Relaxed surfaces of Sr3Ta4O12 (Im-3m)

Miller indices refer to the conventional cell with roughly a = 7.8 Å. A slab's termination, or an adsorbate's site, needn't be the most stable one. Unless it was free, the lattice is the bulk crystal's, which may come from another functional.

A (100) slab with H added as an adsorbate (HO24Sr6Ta8), relaxed in RPBE with the first 19 atoms held:
39
Lattice="8.1038 0 0 0 8.1038 0 0 0 21.5221" pbc="T T F"
O 2.159 2.159 6.538
O 5.945 2.159 6.538
O 2.159 5.945 6.538
O 5.945 5.945 6.538
Sr 4.052 0 6.597
Sr 0 4.052 6.597
Sr 4.052 4.052 6.701
O 4.052 1.982 8.432
O 1.982 4.052 8.432
O 6.122 4.052 8.432
O 4.052 6.122 8.432
O 2.07 0 8.52
O 6.034 0 8.52
Ta 2.026 2.026 8.476
Ta 6.078 2.026 8.476
O 0 2.07 8.52
O 0 6.034 8.52
Ta 2.026 6.078 8.476
Ta 6.078 6.078 8.476
O 1.965 1.965 10.55
O 6.089 2.013 10.577
O 2.014 6.089 10.577
O 6.104 6.104 10.568
Sr 0.073 0.072 10.706
Sr 4.001 0.127 10.672
Sr 0.127 4.001 10.673
O 6.099 0.018 12.535
Ta 6.081 2.083 12.482
O 0.018 6.1 12.535
Ta 2.084 6.081 12.482
Ta 6.07 6.07 12.456
O 8.091 2.049 12.559
O 6.141 4.076 12.635
O 4.076 6.14 12.635
O 2.05 8.091 12.559
O 4.074 2.005 12.688
Ta 2.093 2.093 12.734
O 2.004 4.074 12.688
H 1.931 1.931 14.536

A (100) slab with H added as an adsorbate (HO24Sr6Ta8), relaxed in RPBE with the first 19 atoms held:
39
Lattice="8.1038 0 0 0 8.1038 0 0 0 21.5221" pbc="T T F"
O 4.052 1.979 6.449
O 1.979 4.052 6.449
O 6.125 4.052 6.449
O 4.052 6.125 6.449
O 2.018 0 6.518
O 6.086 0 6.518
O 0 2.018 6.518
O 0 6.086 6.518
Ta 2.05 2.05 6.591
Ta 6.054 2.05 6.591
Ta 2.05 6.054 6.591
Ta 6.054 6.054 6.591
Sr 0 0 8.52
Sr 4.052 0 8.52
O 1.982 1.982 8.52
O 6.122 1.982 8.52
Sr 0 4.052 8.52
O 1.982 6.122 8.52
O 6.122 6.122 8.52
O 0.001 1.943 10.426
O 1.853 4.06 10.417
O 6.252 4.06 10.416
O 4.052 6.089 10.439
O 2.161 0.001 10.62
O 5.943 0.004 10.622
O 8.103 6.112 10.616
Ta 2.006 2.038 10.686
Ta 6.1 2.038 10.687
Ta 2.066 6.028 10.687
Ta 6.04 6.028 10.687
O 4.052 2.072 10.763
O 1.882 2.379 12.523
O 6.225 2.382 12.523
Sr 0.004 4.074 12.505
O 2.265 5.813 12.559
O 5.836 5.817 12.56
Sr 4.053 7.924 12.688
Sr 4.053 3.613 12.959
H 4.055 1.574 14.314

A (100) slab with CH3 added as an adsorbate (CH3O24Sr6Ta8), relaxed in RPBE with the first 19 atoms held:
42
Lattice="8.1038 0 0 0 8.1038 0 0 0 21.5221" pbc="T T F"
O 2.159 2.159 6.538
O 5.945 2.159 6.538
O 2.159 5.945 6.538
O 5.945 5.945 6.538
Sr 4.052 0 6.597
Sr 0 4.052 6.597
Sr 4.052 4.052 6.701
O 4.052 1.982 8.432
O 1.982 4.052 8.432
O 6.122 4.052 8.432
O 4.052 6.122 8.432
O 2.07 0 8.52
O 6.034 0 8.52
Ta 2.026 2.026 8.476
Ta 6.078 2.026 8.476
O 0 2.07 8.52
O 0 6.034 8.52
Ta 2.026 6.078 8.476
Ta 6.078 6.078 8.476
O 2.019 2.011 10.576
O 6.141 1.963 10.551
O 1.999 6.104 10.568
O 6.091 6.09 10.576
Sr 4.114 0.136 10.674
Sr 8.028 0.073 10.707
Sr 7.965 3.99 10.676
O 2.004 0.018 12.539
Ta 2.035 2.085 12.477
Ta 2.031 6.072 12.455
Ta 6.017 6.07 12.478
O 8.084 6.098 12.539
O 0.016 2.048 12.56
O 1.965 4.075 12.638
O 4.027 6.138 12.638
O 6.052 8.089 12.566
O 4.031 2.003 12.687
O 6.097 4.073 12.682
Ta 6.025 2.079 12.767
C 6.229 1.935 14.968
H 6.766 1.022 15.273
H 6.789 2.791 15.382
H 5.249 1.915 15.475
